Relaxed structures from a DFT study of these cases, among others:
- the reaction Zr* + 4 F* + 2 CH4(g) → Zr vacancy + ZrF2(CH3)2(g) + 2 HF(g) at a top Zr atom (originally bonded to 6 F) on β-ZrF4(100)
- a top Zr atom (originally bonded to 6 F) carrying 1 CH3 (the surface has 1 F fewer) on β-ZrF4(100)
- the reaction Zr* + 4 F* → Zr vacancy + ZrF4(g) at a top Zr atom (originally bonded to 6 F) on β-ZrF4(100)
- the reaction Zr(CH3)2* + 2 F* → Zr vacancy + ZrF2(CH3)2(g) at a top Zr atom (originally bonded to 6 F) on β-ZrF4(100)
- the reaction Zr(CH3)* + F* + CH4(g) → Zr(CH3)2* + HF(g) at a top Zr atom (originally bonded to 6 F) on β-ZrF4(100)
- a top Zr atom (originally bonded to 6 F) carrying 2 CH3 (the surface has 2 F fewer) on β-ZrF4(100)
- the etch reaction ZrF4(s) + 2 CH4(g) → ZrF2(CH3)2(g) + 2 HF(g) of bulk ZrF4 (C2/c)
- the reaction Zr* + 4 F* + 2 Al(CH3)3(g) → Zr vacancy + ZrF2(CH3)2(g) + 2 AlF(CH3)2(g) at a top Zr atom (originally bonded to 6 F) on β-ZrF4(100)

They can include metastable forms and reference structures, such as a clean host or a free molecule. Learned potentials proposed many of the starting structures, and made any amorphous part.

A slab (C2F126H6Zr32), relaxed in r2SCAN+rVV10 with the first 54 atoms held:
166
Lattice="12.5928 0 0 3.1541 12.1914 0 0 0 32.5" pbc="T T F"
F 8.293 0.229 6.013
F 3.203 1.425 6
F 3.574 6.325 6.014
F 11.076 7.521 6
F 10.513 4.226 6.604
F 6.764 6.041 6.618
F 5.794 10.322 6.604
F 14.638 12.137 6.618
F 1.495 4.386 6.896
F 9.369 10.482 6.896
F 5.878 0.895 7.079
F 13.751 6.991 7.079
F 4.005 3.724 7.285
F 11.879 9.819 7.285
Zr 4.113 1.719 7.613
Zr 2.83 5.574 7.57
Zr 11.987 7.815 7.613
Zr 10.704 11.67 7.57
F 10.845 2.102 8.087
F 6.126 8.197 8.088
F 8.74 5.354 8.188
F 4.021 11.45 8.188
F 11.486 5.972 8.32
F 6.767 12.068 8.32
F 4.787 5.819 8.4
F 12.66 11.915 8.4
Zr 11.532 0.152 8.48
Zr 10.416 4.125 8.471
Zr 6.812 6.248 8.48
Zr 5.697 10.221 8.471
F 7.436 0.999 9.049
F 2.662 2.151 9
F 2.717 7.094 9.049
F 10.536 8.247 9.001
F 0.376 1.393 9.327
F 5.309 2.244 9.284
F 8.855 3.015 9.265
F 12.305 3.808 9.312
F 6.688 4.335 9.289
F 8.249 7.488 9.327
F 13.182 8.34 9.285
F 4.135 9.111 9.265
F 7.586 9.904 9.312
F 14.561 10.431 9.289
F 2.225 4.56 9.396
F 10.1 10.656 9.396
F 10.72 0.757 10.428
Zr 7.088 2.545 10.386
Zr 1.327 2.974 10.4
F 10.132 5.055 10.414
F 6.001 6.853 10.428
Zr 2.369 8.641 10.386
Zr 9.201 9.069 10.4
F 5.413 11.15 10.414
F 1.829 1.191 11.447
F 9.707 7.289 11.449
F 6.209 0.96 11.458
F 8.639 1.644 11.492
F 3.107 3.334 11.467
F 5.621 3.478 11.546
F 8.024 4.056 11.471
F 14.097 7.06 11.469
F 3.924 7.741 11.49
F 10.971 9.444 11.482
F 13.49 9.584 11.535
F 3.305 10.151 11.471
F 12.28 2.455 11.554
F 13.394 4.637 11.555
F 7.563 8.552 11.557
F 8.681 10.738 11.55
Zr 9.385 5.39 12.34
Zr 4.664 11.484 12.345
F 12.209 0.095 12.387
Zr 10.608 1.466 12.368
F 10.291 3.487 12.367
F 7.496 6.196 12.384
Zr 5.885 7.562 12.369
F 5.573 9.582 12.369
F 5.099 5.689 12.758
F 11.39 5.69 12.762
F 6.673 11.782 12.769
F 12.963 11.784 12.758
F 2.701 5.192 13.089
F 10.566 11.273 13.148
F 4.612 1.79 13.181
Zr 4.295 3.816 13.152
Zr 13.399 5.985 13.181
F 12.5 7.888 13.155
Zr 12.179 9.909 13.158
Zr 8.681 12.081 13.173
F 1.511 0.645 13.956
F 6.894 1.251 14.004
F 9.298 1.799 13.985
F 2.626 2.842 13.971
F 6.245 3.657 14.045
F 8.68 4.323 14.049
F 9.382 6.74 13.965
F 4.558 7.892 13.985
F 10.521 8.913 13.99
F 14.144 9.721 14.022
F 8.356 10.155 14.046
F 11.813 1.925 14.055
F 13.092 4.1 14.08
F 2.162 7.295 14.088
F 7.077 8.013 14.064
F 3.966 10.418 14.051
F 4.84 0.182 15.125
Zr 0.99 2.296 15.133
Zr 7.814 2.74 15.119
F 4.148 4.573 15.08
F 12.627 6.32 15.115
Zr 8.862 8.4 15.119
Zr 3.098 8.841 15.144
F 12.076 10.636 15.093
F 7.976 6.811 16.141
F 12.775 0.771 16.195
F 8.198 0.941 16.21
F 2.669 1.459 16.161
F 6.055 2.261 16.232
F 9.579 3.04 16.233
F 1.937 3.847 16.249
F 10.463 7.571 16.225
F 4.897 9.164 16.221
F 9.808 10.006 16.177
F 3.506 7.076 16.28
F 13.917 8.372 16.256
F 12.204 3.176 16.48
F 7.461 4.284 16.459
F 7.544 9.224 16.539
F 2.762 10.396 16.454
Zr 4.512 1.156 17.048
Zr 3.372 5.133 17.04
Zr 12.362 7.253 17.047
Zr 11.246 11.227 17.041
F 5.399 5.559 17.122
F 6.579 11.501 17.232
F 13.248 11.677 17.17
F 11.283 5.428 17.256
F 14.04 6.016 17.308
F 4.087 3.185 17.423
F 11.924 9.276 17.424
F 9.327 12.126 17.367
Zr 10.785 3.549 17.9
Zr 6.075 9.646 17.904
Zr 7.357 5.789 17.951
Zr 15.211 11.819 18.058
F 6.184 7.648 18.235
F 10.903 1.558 18.251
F 9.014 4.366 18.438
F 4.286 10.42 18.472
H 1.043 2.002 18.56
F 8.683 6.971 18.655
F 4.391 1.079 18.921
F 3.411 5.32 18.906
F 12.345 7.193 18.923
F 11.257 11.391 18.915
C 0.897 1.03 19.043
H 1.884 0.6 19.23
F 11.678 3.855 19.526
F 6.601 5.035 19.503
F 6.929 9.958 19.549
H 14.01 9.832 19.565
C 14.312 10.861 19.81
H 0.453 1.24 20.026
H 13.417 11.371 20.175
H 15.038 10.807 20.628

A slab (C2F126H6Zr32), relaxed in r2SCAN+rVV10 with the first 54 atoms held:
166
Lattice="12.5928 0 0 3.1541 12.1914 0 0 0 32.5" pbc="T T F"
F 8.293 0.229 6.013
F 3.203 1.425 6
F 3.574 6.325 6.014
F 11.076 7.521 6
F 10.513 4.226 6.604
F 6.764 6.041 6.618
F 5.794 10.322 6.604
F 14.638 12.137 6.618
F 1.495 4.386 6.896
F 9.369 10.482 6.896
F 5.878 0.895 7.079
F 13.751 6.991 7.079
F 4.005 3.724 7.285
F 11.879 9.819 7.285
Zr 4.113 1.719 7.613
Zr 2.83 5.574 7.57
Zr 11.987 7.815 7.613
Zr 10.704 11.67 7.57
F 10.845 2.102 8.087
F 6.126 8.197 8.088
F 8.74 5.354 8.188
F 4.021 11.45 8.188
F 11.486 5.972 8.32
F 6.767 12.068 8.32
F 4.787 5.819 8.4
F 12.66 11.915 8.4
Zr 11.532 0.152 8.48
Zr 10.416 4.125 8.471
Zr 6.812 6.248 8.48
Zr 5.697 10.221 8.471
F 7.436 0.999 9.049
F 2.662 2.151 9
F 2.717 7.094 9.049
F 10.536 8.247 9.001
F 0.376 1.393 9.327
F 5.309 2.244 9.284
F 8.855 3.015 9.265
F 12.305 3.808 9.312
F 6.688 4.335 9.289
F 8.249 7.488 9.327
F 13.182 8.34 9.285
F 4.135 9.111 9.265
F 7.586 9.904 9.312
F 14.561 10.431 9.289
F 2.225 4.56 9.396
F 10.1 10.656 9.396
F 10.72 0.757 10.428
Zr 7.088 2.545 10.386
Zr 1.327 2.974 10.4
F 10.132 5.055 10.414
F 6.001 6.853 10.428
Zr 2.369 8.641 10.386
Zr 9.201 9.069 10.4
F 5.413 11.15 10.414
F 6.201 0.952 11.437
F 1.83 1.196 11.437
F 8.636 1.644 11.503
F 12.273 2.461 11.545
F 3.098 3.342 11.488
F 5.617 3.475 11.542
F 8.025 4.051 11.478
F 14.084 7.056 11.452
F 9.714 7.283 11.453
F 3.923 7.74 11.483
F 10.963 9.444 11.491
F 13.492 9.58 11.547
F 3.306 10.154 11.459
F 8.668 10.737 11.537
F 13.404 4.639 11.559
F 7.577 8.546 11.58
Zr 9.389 5.391 12.348
Zr 4.66 11.486 12.333
F 12.205 0.098 12.375
Zr 10.607 1.467 12.364
F 10.286 3.489 12.376
F 7.501 6.189 12.378
Zr 5.888 7.562 12.375
F 5.583 9.581 12.364
F 5.102 5.684 12.747
F 11.394 5.681 12.789
F 6.668 11.779 12.759
F 12.947 11.795 12.763
F 2.709 5.202 13.124
F 4.611 1.787 13.169
Zr 4.298 3.82 13.157
Zr 13.414 6.003 13.177
F 12.475 7.887 13.157
Zr 12.179 9.911 13.173
F 10.551 11.26 13.153
Zr 8.671 12.069 13.154
F 1.522 0.674 13.929
F 6.915 1.26 13.922
F 9.323 1.812 14.019
F 11.817 1.933 14.032
F 2.666 2.859 14.027
F 6.237 3.656 14.027
F 9.384 6.735 13.983
F 2.165 7.369 14.012
F 4.57 7.899 13.962
F 10.516 8.922 14.018
F 14.115 9.759 14.044
F 8.343 10.117 14.035
F 3.945 10.445 14.011
F 13.105 4.095 14.067
F 8.664 4.314 14.07
F 7.087 7.926 14.115
F 4.87 0.152 15.093
Zr 0.989 2.298 15.117
Zr 7.775 2.702 15.086
F 4.184 4.61 15.101
F 12.724 6.323 15.135
Zr 8.863 8.402 15.142
F 12.041 10.638 15.112
Zr 3.12 8.876 15.152
F 12.748 0.772 16.138
F 4.917 9.22 16.119
F 8.195 0.918 16.173
F 2.628 1.451 16.187
F 6.028 2.181 16.165
F 3.473 7.039 16.187
F 10.538 7.584 16.22
F 9.772 9.984 16.243
F 9.441 3.093 16.342
F 1.886 3.876 16.268
F 8.202 6.717 16.287
F 13.948 8.386 16.265
F 12.146 3.155 16.434
F 7.287 4.248 16.43
F 2.751 10.419 16.44
F 7.468 9.097 16.515
Zr 3.34 5.135 17.027
Zr 4.477 1.084 17.054
Zr 12.411 7.286 17.055
Zr 11.246 11.23 17.063
F 11.424 5.415 17.212
F 5.394 5.78 17.159
F 6.678 11.448 17.208
F 13.25 11.679 17.191
F 4.114 3.205 17.331
F 14.074 6.049 17.412
F 11.95 9.295 17.447
F 9.351 12.14 17.401
Zr 10.777 3.597 17.858
Zr 7.259 5.701 17.884
Zr 5.992 9.524 17.986
Zr 15.226 11.918 18.043
F 10.791 1.621 18.211
F 9.114 4.809 18.296
F 4.411 10.832 18.309
H 0.866 2.27 18.475
F 7.148 7.577 18.523
F 4.684 8.252 18.572
F 4.374 1.152 18.926
F 3.487 5.237 18.892
F 12.236 7.197 18.927
F 11.276 11.399 18.939
C 0.768 1.308 18.991
H 1.78 0.948 19.194
F 6.706 4.78 19.428
F 11.382 3.902 19.609
H 14.298 9.839 19.618
F 6.887 10.06 19.557
C 14.448 10.908 19.825
H 12.897 1.525 19.963
H 13.491 11.307 20.174
H 15.175 10.978 20.642

A slab (C2F126H6Zr32), relaxed in r2SCAN+rVV10 with the first 54 atoms held:
166
Lattice="12.5928 0 0 3.1541 12.1914 0 0 0 32.5" pbc="T T F"
F 8.293 0.229 6.013
F 3.203 1.425 6
F 3.574 6.325 6.014
F 11.076 7.521 6
F 10.513 4.226 6.604
F 6.764 6.041 6.618
F 5.794 10.322 6.604
F 14.638 12.137 6.618
F 1.495 4.386 6.896
F 9.369 10.482 6.896
F 5.878 0.895 7.079
F 13.751 6.991 7.079
F 4.005 3.724 7.285
F 11.879 9.819 7.285
Zr 4.113 1.719 7.613
Zr 2.83 5.574 7.57
Zr 11.987 7.815 7.613
Zr 10.704 11.67 7.57
F 10.845 2.102 8.087
F 6.126 8.197 8.088
F 8.74 5.354 8.188
F 4.021 11.45 8.188
F 11.486 5.972 8.32
F 6.767 12.068 8.32
F 4.787 5.819 8.4
F 12.66 11.915 8.4
Zr 11.532 0.152 8.48
Zr 10.416 4.125 8.471
Zr 6.812 6.248 8.48
Zr 5.697 10.221 8.471
F 7.436 0.999 9.049
F 2.662 2.151 9
F 2.717 7.094 9.049
F 10.536 8.247 9.001
F 0.376 1.393 9.327
F 5.309 2.244 9.284
F 8.855 3.015 9.265
F 12.305 3.808 9.312
F 6.688 4.335 9.289
F 8.249 7.488 9.327
F 13.182 8.34 9.285
F 4.135 9.111 9.265
F 7.586 9.904 9.312
F 14.561 10.431 9.289
F 2.225 4.56 9.396
F 10.1 10.656 9.396
F 10.72 0.757 10.428
Zr 7.088 2.545 10.386
Zr 1.327 2.974 10.4
F 10.132 5.055 10.414
F 6.001 6.853 10.428
Zr 2.369 8.641 10.386
Zr 9.201 9.069 10.4
F 5.413 11.15 10.414
F 14.072 7.028 11.409
F 9.699 7.276 11.436
F 3.302 10.176 11.43
F 6.255 0.957 11.472
F 1.829 1.201 11.488
F 8.659 1.647 11.476
F 3.086 3.35 11.497
F 5.627 3.496 11.533
F 8.031 4.053 11.465
F 13.385 4.637 11.533
F 3.906 7.744 11.485
F 7.566 8.548 11.547
F 10.955 9.43 11.499
F 12.283 2.458 11.583
F 13.496 9.554 11.563
F 8.655 10.738 11.566
F 5.568 9.579 12.338
Zr 4.656 11.478 12.336
F 12.213 0.111 12.385
Zr 10.594 1.458 12.375
F 10.293 3.479 12.408
Zr 9.375 5.386 12.36
F 7.476 6.184 12.394
Zr 5.893 7.563 12.365
F 5.072 5.679 12.73
F 12.97 11.769 12.748
F 11.39 5.661 12.789
F 6.64 11.778 12.802
F 4.625 1.789 13.078
Zr 13.403 6.007 13.116
F 12.447 7.874 13.122
F 10.57 11.282 13.107
Zr 4.327 3.814 13.161
F 2.665 5.144 13.164
Zr 12.153 9.912 13.188
Zr 8.673 12.081 13.184
F 9.382 6.77 13.93
F 2.188 7.381 13.9
F 3.888 10.389 13.948
F 9.248 1.762 13.96
F 2.697 2.781 14.047
F 13.059 4.024 14.026
F 8.623 4.318 14.043
F 4.587 7.863 13.952
F 7.103 8.058 14.035
F 1.434 0.612 14.075
F 6.863 1.17 14.133
F 6.244 3.594 14.065
F 10.531 8.946 14.082
F 14.054 9.728 14.067
F 8.396 10.217 14.139
F 11.792 1.835 14.153
F 4.669 0.291 15.064
Zr 1.003 2.355 15.089
F 4.16 4.553 15.083
F 12.814 6.309 15.066
Zr 3.086 8.813 15.096
F 12.031 10.717 15.139
Zr 7.832 2.711 15.194
Zr 8.831 8.382 15.19
F 9.72 3.111 16.049
F 7.979 6.699 16.048
F 4.887 9.238 16.026
F 1.81 3.946 16.203
F 3.526 7.014 16.164
F 10.468 7.436 16.19
F 8.318 0.936 16.319
F 2.398 1.392 16.326
F 6.039 2.234 16.277
F 13.971 8.324 16.271
F 9.783 9.909 16.324
F 2.715 10.448 16.299
F 7.448 9.097 16.548
F 7.522 4.189 16.573
F 12.284 2.422 16.679
F 11.561 5.175 16.899
Zr 4.448 1.104 17.033
Zr 3.382 5.126 17.048
Zr 12.357 7.144 17.016
F 5.412 5.459 17.128
Zr 11.223 11.18 17.104
F 6.783 11.393 17.163
F 3.954 3.127 17.319
F 9.349 12.143 17.284
F 14.106 6.078 17.443
F 11.94 9.171 17.37
F 13.277 11.421 17.548
Zr 10.765 3.476 17.861
Zr 7.373 5.882 17.949
Zr 5.843 9.655 17.881
F 6.11 7.603 18.135
F 4.512 11.262 18.089
F 9.255 4.737 18.306
F 3.911 9.031 18.441
Zr 15.04 10.687 18.419
F 9.851 1.94 18.517
F 8.595 7.21 18.58
F 11.961 6.926 18.834
F 4.372 1.066 18.905
F 3.477 5.234 18.915
F 11.084 11.148 18.975
F 12.06 3.672 19.222
H 12.487 1.097 19.383
F 6.782 5.004 19.507
H 14.109 8.221 19.519
F 6.603 9.912 19.58
C 12.065 0.179 19.798
C 14.09 9.278 19.797
H 13.058 9.575 20.016
H 11.095 0.402 20.254
H 3.313 12.032 20.587
H 14.668 9.36 20.728

A slab (C2F126H6Zr32), relaxed in r2SCAN+rVV10 with the first 54 atoms held:
166
Lattice="12.5928 0 0 3.1541 12.1914 0 0 0 32.5" pbc="T T F"
F 8.293 0.229 6.013
F 3.203 1.425 6
F 3.574 6.325 6.014
F 11.076 7.521 6
F 10.513 4.226 6.604
F 6.764 6.041 6.618
F 5.794 10.322 6.604
F 14.638 12.137 6.618
F 1.495 4.386 6.896
F 9.369 10.482 6.896
F 5.878 0.895 7.079
F 13.751 6.991 7.079
F 4.005 3.724 7.285
F 11.879 9.819 7.285
Zr 4.113 1.719 7.613
Zr 2.83 5.574 7.57
Zr 11.987 7.815 7.613
Zr 10.704 11.67 7.57
F 10.845 2.102 8.087
F 6.126 8.197 8.088
F 8.74 5.354 8.188
F 4.021 11.45 8.188
F 11.486 5.972 8.32
F 6.767 12.068 8.32
F 4.787 5.819 8.4
F 12.66 11.915 8.4
Zr 11.532 0.152 8.48
Zr 10.416 4.125 8.471
Zr 6.812 6.248 8.48
Zr 5.697 10.221 8.471
F 7.436 0.999 9.049
F 2.662 2.151 9
F 2.717 7.094 9.049
F 10.536 8.247 9.001
F 0.376 1.393 9.327
F 5.309 2.244 9.284
F 8.855 3.015 9.265
F 12.305 3.808 9.312
F 6.688 4.335 9.289
F 8.249 7.488 9.327
F 13.182 8.34 9.285
F 4.135 9.111 9.265
F 7.586 9.904 9.312
F 14.561 10.431 9.289
F 2.225 4.56 9.396
F 10.1 10.656 9.396
F 10.72 0.757 10.428
Zr 7.088 2.545 10.386
Zr 1.327 2.974 10.4
F 10.132 5.055 10.414
F 6.001 6.853 10.428
Zr 2.369 8.641 10.386
Zr 9.201 9.069 10.4
F 5.413 11.15 10.414
F 6.202 0.945 11.444
F 8.028 4.065 11.441
F 9.729 7.304 11.444
F 1.821 1.185 11.452
F 8.64 1.646 11.486
F 3.101 3.306 11.499
F 14.116 7.065 11.465
F 3.931 7.737 11.474
F 10.959 9.469 11.499
F 13.472 9.608 11.504
F 3.303 10.148 11.47
F 8.701 10.75 11.544
F 12.276 2.462 11.554
F 5.639 3.446 11.606
F 13.389 4.632 11.555
F 7.564 8.567 11.564
Zr 9.385 5.399 12.325
F 7.511 6.218 12.342
F 12.209 0.096 12.38
Zr 10.623 1.47 12.366
F 10.286 3.493 12.382
Zr 5.868 7.562 12.373
F 5.573 9.587 12.389
Zr 4.665 11.485 12.362
F 5.126 5.671 12.766
F 11.388 5.67 12.764
F 6.682 11.771 12.809
F 12.956 11.784 12.768
F 2.708 5.2 13.038
F 12.482 7.875 13.066
Zr 12.196 9.89 13.129
F 4.592 1.769 13.217
Zr 4.275 3.821 13.189
Zr 13.4 5.981 13.189
F 10.575 11.256 13.242
Zr 8.696 12.087 13.161
F 6.94 1.322 13.894
F 1.522 0.664 13.976
F 9.332 1.815 13.96
F 8.551 4.346 13.973
F 9.395 6.758 13.955
F 4.521 7.892 13.959
F 14.104 9.694 13.996
F 8.357 10.098 13.976
F 3.902 10.441 14.026
F 11.844 1.896 14.075
F 2.668 2.869 14.104
F 13.14 4.108 14.126
F 2.134 7.281 14.121
F 7.057 7.949 14.078
F 10.608 8.917 14.094
F 6.133 3.641 14.191
Zr 7.837 2.74 15.092
F 4.078 4.743 15.08
F 12.577 6.361 15.076
Zr 8.833 8.402 15.107
F 5.068 0.137 15.169
Zr 0.978 2.275 15.22
Zr 3.084 8.866 15.194
F 12.164 10.683 15.15
F 9.593 3.236 16.04
F 8.378 0.873 16.072
F 4.906 9.246 16.101
F 9.754 10.103 16.115
F 2.748 1.406 16.234
F 8.047 6.759 16.163
F 13.784 8.388 16.242
F 0.305 0.703 16.315
F 6.249 2.082 16.32
F 3.453 7.124 16.316
F 10.408 7.627 16.314
F 1.912 3.802 16.38
F 12.147 3.082 16.473
F 7.364 4.246 16.478
F 7.484 9.154 16.465
F 15.216 10.377 16.453
Zr 11.285 11.21 16.894
Zr 3.334 5.154 17.047
Zr 4.588 1.13 17.09
F 11.432 5.362 17.138
Zr 12.317 7.209 17.056
F 4.231 3.227 17.237
F 5.371 5.748 17.201
F 14.04 6.047 17.342
F 6.983 11.457 17.283
F 11.781 9.35 17.544
F 9.677 12.102 17.693
F 12.983 11.659 17.811
Zr 10.606 3.551 17.923
Zr 7.302 5.736 17.892
Zr 6.016 9.581 17.955
F 4.593 11.064 18.029
F 11.126 1.555 18.178
F 9.243 5.31 18.214
Zr 15.248 11.882 18.191
F 7.086 7.647 18.447
F 8.917 2.832 18.525
F 4.629 8.441 18.605
F 3.405 5.129 18.917
F 12.215 7.203 18.931
F 4.528 1.24 18.956
H 14.118 9.411 18.984
H 1.129 1.497 19.466
F 11.542 3.945 19.512
F 6.765 4.905 19.485
C 14.637 10.219 19.509
F 6.831 10.089 19.582
C 0.527 0.671 19.875
H 2.889 9.785 20.048
H 13.94 10.625 20.255
H 1.197 0.017 20.435
H 12.394 1.121 20.562
